Relaxed structures from a DFT study of P on Si's site next to interstitial H in HfSiO4 (I41/amd)

They can include metastable forms, forms that only their symmetry keeps from distorting, and reference structures, such as a clean host or a free molecule. Many lattices were held, and may come from another functional. Learned potentials proposed many of the starting structures, and made any amorphous part.

A supercell with the defect (1 H, 16 Hf, 64 O, 1 P and 15 Si atoms, charge -2), relaxed in r2SCAN:
97
Lattice="-6.5812 -6.5812 -5.9708 -6.5812 6.5812 5.9708 -6.5812 6.5812 -5.9708" pbc="T T T"
O -13.191 0.436 -10.75
Si -13.145 1.662 -9.683
O -11.906 1.636 -8.643
O -14.306 1.735 -8.552
Hf -9.791 1.751 -8.265
O -9.829 -2.789 -7.851
O -9.846 3.665 -7.945
O -9.865 -0.4 -7.797
O -16.461 3.704 -7.788
O -13.158 3.748 -7.106
Si -9.868 -1.613 -6.73
Hf -13.118 1.66 -6.713
Si -16.48 4.925 -6.728
O -11.085 1.668 -6.292
O -8.642 1.658 -6.317
P -9.967 5.945 -6.21
O -11.091 -1.651 -5.659
O -17.696 4.944 -5.652
O -15.262 4.916 -5.658
O -8.662 -1.658 -5.643
O -11.093 4.999 -5.621
O -8.731 5.122 -5.636
Hf -6.583 -1.641 -5.215
Si -9.859 1.665 -5.241
Hf -13.202 4.949 -5.232
Hf -6.607 4.955 -5.236
O -13.387 6.974 -4.857
O -6.576 -3.717 -4.803
O -13.149 0.431 -4.807
O -6.624 0.431 -4.826
O -13.159 2.87 -4.798
O -6.624 2.883 -4.833
H -11.477 7.765 -4.548
O -9.868 0.428 -4.171
O -16.436 6.986 -4.196
O -9.855 2.875 -4.145
O -9.557 6.99 -3.878
Hf -9.877 -1.747 -3.765
Si -6.612 1.657 -3.773
Si -12.984 8.173 -3.792
Si -13.166 1.646 -3.733
Hf -16.453 4.967 -3.731
Hf -9.856 4.93 -3.586
O -7.81 -1.661 -3.304
O -5.394 -1.63 -3.321
O -14.376 4.915 -3.325
O -7.783 4.885 -3.313
O -5.369 4.945 -3.325
O -11.954 4.981 -3.303
O -14.379 1.658 -2.653
O -11.955 1.652 -2.666
O -7.81 1.659 -2.681
O -5.386 1.662 -2.734
O -14.27 8.219 -2.701
O -11.919 8.23 -2.527
Hf -9.896 1.603 -2.267
Hf -3.307 1.742 -2.253
Si -6.584 -1.642 -2.236
Si -13.176 4.939 -2.234
Si -6.573 4.947 -2.24
Hf -9.819 8.207 -2.2
O -9.888 -0.457 -1.847
O -3.346 -0.417 -1.787
O -9.89 3.693 -1.785
O -9.883 6.108 -1.711
O -6.564 -0.411 -1.185
O -13.164 3.72 -1.167
O -6.614 3.739 -1.171
O -6.585 6.162 -1.17
O -13.181 6.138 -1.149
O -13.184 10.335 -1.141
Hf -6.586 1.674 -0.792
Hf -13.161 8.234 -0.777
Hf -13.25 1.662 -0.723
Si -9.882 4.882 -0.662
O -4.523 1.922 -0.542
O -11.126 1.586 -0.355
O -8.689 1.619 -0.411
O -2.122 1.703 -0.313
O -11.087 8.204 -0.265
O -8.637 8.206 -0.291
O -11.114 4.884 0.369
O -8.642 4.89 0.362
Si -9.882 1.598 0.684
Si -3.504 1.425 0.765
Hf -6.592 4.922 0.756
Si -9.86 8.186 0.786
O -6.568 2.854 1.139
O -9.853 2.833 1.709
O -3.296 2.793 1.825
O -9.861 9.454 1.813
O -9.853 6.994 1.881
Hf -9.872 4.827 2.374
O -5.365 4.92 2.664
O -7.776 4.982 2.651
Si -6.587 4.95 3.738
O -6.596 6.168 4.814

A supercell with the defect (1 H, 16 Hf, 64 O, 1 P and 15 Si atoms, charge -2), relaxed in HSE06:
97
Lattice="-6.5812 -6.5812 -5.9708 -6.5812 6.5812 5.9708 -6.5812 6.5812 -5.9708" pbc="T T T"
O -13.189 0.439 -10.754
Si -13.146 1.661 -9.684
O -11.911 1.638 -8.641
O -14.304 1.73 -8.55
Hf -9.794 1.751 -8.266
O -9.848 3.659 -7.959
O -9.831 -2.789 -7.852
O -9.865 -0.407 -7.799
O -16.461 3.707 -7.79
O -13.158 3.75 -7.105
Si -9.868 -1.616 -6.73
Hf -13.119 1.66 -6.713
Si -16.478 4.926 -6.728
O -11.085 1.668 -6.293
O -8.647 1.661 -6.319
P -9.963 5.951 -6.203
O -11.087 -1.653 -5.655
O -17.692 4.944 -5.651
O -15.262 4.918 -5.656
O -8.665 -1.66 -5.64
O -11.09 5.012 -5.612
O -8.733 5.127 -5.629
Hf -6.582 -1.641 -5.214
Si -9.861 1.667 -5.24
Hf -13.202 4.951 -5.231
Hf -6.604 4.956 -5.236
O -13.38 6.975 -4.856
O -6.578 -3.719 -4.805
O -13.151 0.433 -4.809
O -6.624 0.434 -4.829
O -13.161 2.868 -4.801
O -6.624 2.882 -4.835
H -11.474 7.767 -4.553
O -9.868 0.433 -4.169
O -16.439 6.988 -4.196
O -9.855 2.874 -4.142
O -9.564 6.99 -3.875
Hf -9.876 -1.749 -3.765
Si -6.613 1.658 -3.774
Si -12.99 8.174 -3.792
Si -13.166 1.646 -3.734
Hf -16.452 4.968 -3.73
Hf -9.855 4.932 -3.58
O -7.806 -1.66 -3.307
O -5.396 -1.631 -3.323
O -14.374 4.917 -3.326
O -7.78 4.889 -3.312
O -5.371 4.948 -3.328
O -11.956 4.975 -3.301
O -14.376 1.658 -2.652
O -11.957 1.652 -2.666
O -7.808 1.659 -2.679
O -5.39 1.663 -2.732
O -14.27 8.221 -2.698
O -11.924 8.224 -2.531
Hf -9.896 1.602 -2.268
Hf -3.307 1.741 -2.254
Si -6.584 -1.642 -2.236
Si -13.176 4.938 -2.233
Si -6.571 4.948 -2.239
Hf -9.821 8.207 -2.203
O -9.888 -0.46 -1.849
O -3.344 -0.42 -1.78
O -9.887 3.696 -1.786
O -9.884 6.104 -1.712
O -6.565 -0.413 -1.183
O -13.166 3.722 -1.164
O -6.609 3.741 -1.17
O -6.581 6.159 -1.166
O -13.182 6.135 -1.147
O -13.181 10.337 -1.139
Hf -6.583 1.675 -0.795
Hf -13.163 8.234 -0.779
Hf -13.252 1.662 -0.724
Si -9.881 4.881 -0.661
O -4.52 1.915 -0.548
O -11.122 1.588 -0.359
O -8.689 1.617 -0.413
O -2.122 1.7 -0.317
O -11.086 8.206 -0.27
O -8.642 8.207 -0.295
O -11.112 4.882 0.37
O -8.643 4.888 0.363
Si -9.882 1.596 0.681
Si -3.504 1.428 0.765
Hf -6.592 4.921 0.757
Si -9.863 8.189 0.784
O -6.569 2.851 1.135
O -9.853 2.828 1.707
O -3.295 2.792 1.828
O -9.863 9.453 1.814
O -9.857 7.001 1.883
Hf -9.872 4.822 2.376
O -5.368 4.919 2.662
O -7.774 4.978 2.65
Si -6.587 4.949 3.738
O -6.596 6.165 4.816

A supercell with the defect (1 H, 16 Hf, 64 O, 1 P and 15 Si atoms, charge -2), relaxed in PBEsol:
97
Lattice="-6.5812 -6.5812 -5.9708 -6.5812 6.5812 5.9708 -6.5812 6.5812 -5.9708" pbc="T T T"
O -13.191 0.434 -10.761
Si -13.144 1.662 -9.683
O -11.904 1.638 -8.632
O -14.309 1.737 -8.544
Hf -9.789 1.758 -8.263
O -9.831 -2.792 -7.859
O -9.843 3.675 -7.942
O -9.866 -0.396 -7.807
O -16.462 3.703 -7.797
O -13.159 3.744 -7.098
Si -9.87 -1.612 -6.731
Hf -13.118 1.66 -6.713
Si -16.48 4.927 -6.728
O -11.084 1.667 -6.305
O -8.638 1.658 -6.325
P -9.963 5.951 -6.211
O -11.094 -1.651 -5.649
O -8.66 -1.661 -5.635
O -17.698 4.948 -5.641
O -15.259 4.915 -5.649
O -11.091 4.992 -5.611
O -8.726 5.109 -5.632
Hf -6.584 -1.642 -5.216
Si -9.858 1.662 -5.24
Hf -13.2 4.951 -5.233
Hf -6.608 4.955 -5.235
O -13.408 6.976 -4.87
O -6.578 -3.714 -4.814
O -13.147 0.429 -4.818
O -6.622 0.428 -4.834
O -13.158 2.873 -4.806
O -6.621 2.885 -4.839
H -11.49 7.745 -4.54
O -9.869 0.423 -4.163
O -16.436 6.988 -4.184
O -9.855 2.874 -4.136
O -9.549 6.99 -3.881
Hf -9.877 -1.744 -3.764
Si -6.611 1.656 -3.77
Si -12.982 8.17 -3.793
Si -13.167 1.645 -3.733
Hf -16.454 4.968 -3.732
Hf -9.859 4.931 -3.595
O -7.812 -1.658 -3.314
O -5.391 -1.632 -3.332
O -14.38 4.913 -3.334
O -7.787 4.884 -3.323
O -5.368 4.946 -3.335
O -11.955 4.988 -3.316
O -11.956 1.651 -2.654
O -7.813 1.657 -2.67
O -5.383 1.659 -2.719
O -14.27 8.219 -2.692
O -14.383 1.656 -2.644
O -11.916 8.234 -2.517
Hf -9.896 1.606 -2.266
Hf -3.307 1.739 -2.253
Si -6.584 -1.643 -2.237
Si -13.177 4.94 -2.235
Si -6.574 4.947 -2.24
Hf -9.82 8.208 -2.198
O -9.888 -0.454 -1.857
O -3.346 -0.416 -1.801
O -9.893 3.692 -1.797
O -9.887 6.112 -1.725
O -6.559 -0.411 -1.174
O -13.16 3.718 -1.159
O -6.616 3.736 -1.162
O -6.585 6.163 -1.16
O -13.183 6.141 -1.139
O -13.181 10.332 -1.132
Hf -6.586 1.672 -0.788
Hf -13.16 8.235 -0.774
Hf -13.248 1.661 -0.725
Si -9.883 4.883 -0.666
O -4.525 1.927 -0.538
O -11.128 1.587 -0.363
O -8.688 1.625 -0.42
O -2.12 1.704 -0.32
O -11.088 8.203 -0.275
O -8.633 8.206 -0.3
O -11.116 4.884 0.377
O -8.641 4.892 0.369
Si -9.882 1.599 0.685
Si -3.498 1.434 0.766
Hf -6.591 4.92 0.755
Si -9.859 8.186 0.786
O -6.572 2.857 1.131
O -9.852 2.838 1.719
O -3.297 2.795 1.835
O -9.863 9.456 1.821
O -9.855 6.991 1.89
Hf -9.872 4.829 2.369
O -7.778 4.984 2.641
O -5.362 4.919 2.655
Si -6.587 4.948 3.738
O -6.597 6.17 4.823

A supercell with the defect (1 H, 16 Hf, 64 O, 1 P and 15 Si atoms, charge -2), relaxed in RPBE:
97
Lattice="-6.5812 -6.5812 -5.9708 -6.5812 6.5812 5.9708 -6.5812 6.5812 -5.9708" pbc="T T T"
O -13.193 0.43 -10.748
Si -13.141 1.663 -9.682
O -11.897 1.636 -8.642
O -14.309 1.751 -8.553
Hf -9.786 1.764 -8.258
O -9.824 -2.791 -7.851
O -9.842 3.68 -7.92
O -9.865 -0.387 -7.796
O -16.466 3.699 -7.788
O -13.155 3.742 -7.107
Si -9.868 -1.607 -6.732
Hf -13.116 1.661 -6.713
Si -16.481 4.925 -6.728
O -11.086 1.67 -6.294
O -8.634 1.661 -6.312
P -9.969 5.944 -6.214
O -11.098 -1.648 -5.662
O -17.702 4.946 -5.65
O -15.255 4.911 -5.661
O -8.724 5.098 -5.655
O -8.657 -1.664 -5.644
O -11.094 4.968 -5.634
Hf -6.583 -1.64 -5.216
Si -9.858 1.661 -5.238
Hf -13.199 4.949 -5.233
Hf -6.61 4.954 -5.236
O -13.415 6.974 -4.858
O -6.576 -3.711 -4.805
O -13.145 0.426 -4.809
O -6.625 0.425 -4.824
O -13.156 2.877 -4.795
O -6.62 2.888 -4.83
H -11.483 7.726 -4.545
O -9.869 0.417 -4.173
O -16.434 6.986 -4.193
O -9.856 2.878 -4.145
O -9.528 6.986 -3.89
Hf -9.878 -1.748 -3.766
Si -6.611 1.656 -3.77
Si -12.983 8.168 -3.791
Si -13.166 1.644 -3.733
Hf -16.453 4.97 -3.732
Hf -9.859 4.928 -3.596
O -7.818 -1.657 -3.302
O -5.389 -1.63 -3.323
O -14.382 4.912 -3.325
O -7.79 4.877 -3.316
O -5.364 4.945 -3.323
O -11.951 4.997 -3.311
O -14.386 1.652 -2.654
O -11.951 1.651 -2.663
O -7.816 1.657 -2.679
O -5.379 1.658 -2.73
O -14.274 8.221 -2.699
O -11.912 8.229 -2.528
Hf -9.897 1.604 -2.265
Hf -3.307 1.741 -2.253
Si -6.585 -1.642 -2.237
Si -13.175 4.941 -2.236
Si -6.575 4.946 -2.241
Hf -9.816 8.207 -2.201
O -9.887 -0.451 -1.846
O -3.351 -0.41 -1.802
O -9.897 3.69 -1.787
O -9.888 6.117 -1.716
O -6.557 -0.406 -1.183
O -13.155 3.714 -1.172
O -6.618 3.734 -1.17
O -6.591 6.169 -1.173
O -13.185 6.144 -1.149
O -13.184 10.328 -1.143
Hf -6.586 1.673 -0.786
Hf -13.159 8.235 -0.774
Hf -13.252 1.661 -0.723
Si -9.883 4.885 -0.665
O -4.527 1.94 -0.531
O -8.685 1.631 -0.409
O -11.134 1.587 -0.35
O -2.121 1.701 -0.308
O -11.093 8.203 -0.266
O -8.629 8.206 -0.291
O -11.119 4.887 0.368
O -8.638 4.891 0.359
Si -9.884 1.602 0.687
Si -3.507 1.423 0.768
Hf -6.592 4.922 0.755
Si -9.859 8.185 0.785
O -6.566 2.859 1.145
O -9.852 2.844 1.714
O -3.303 2.794 1.823
O -9.862 9.459 1.81
O -9.853 6.985 1.877
Hf -9.872 4.83 2.374
O -5.358 4.921 2.664
O -7.781 4.989 2.651
Si -6.586 4.95 3.738
O -6.593 6.174 4.814
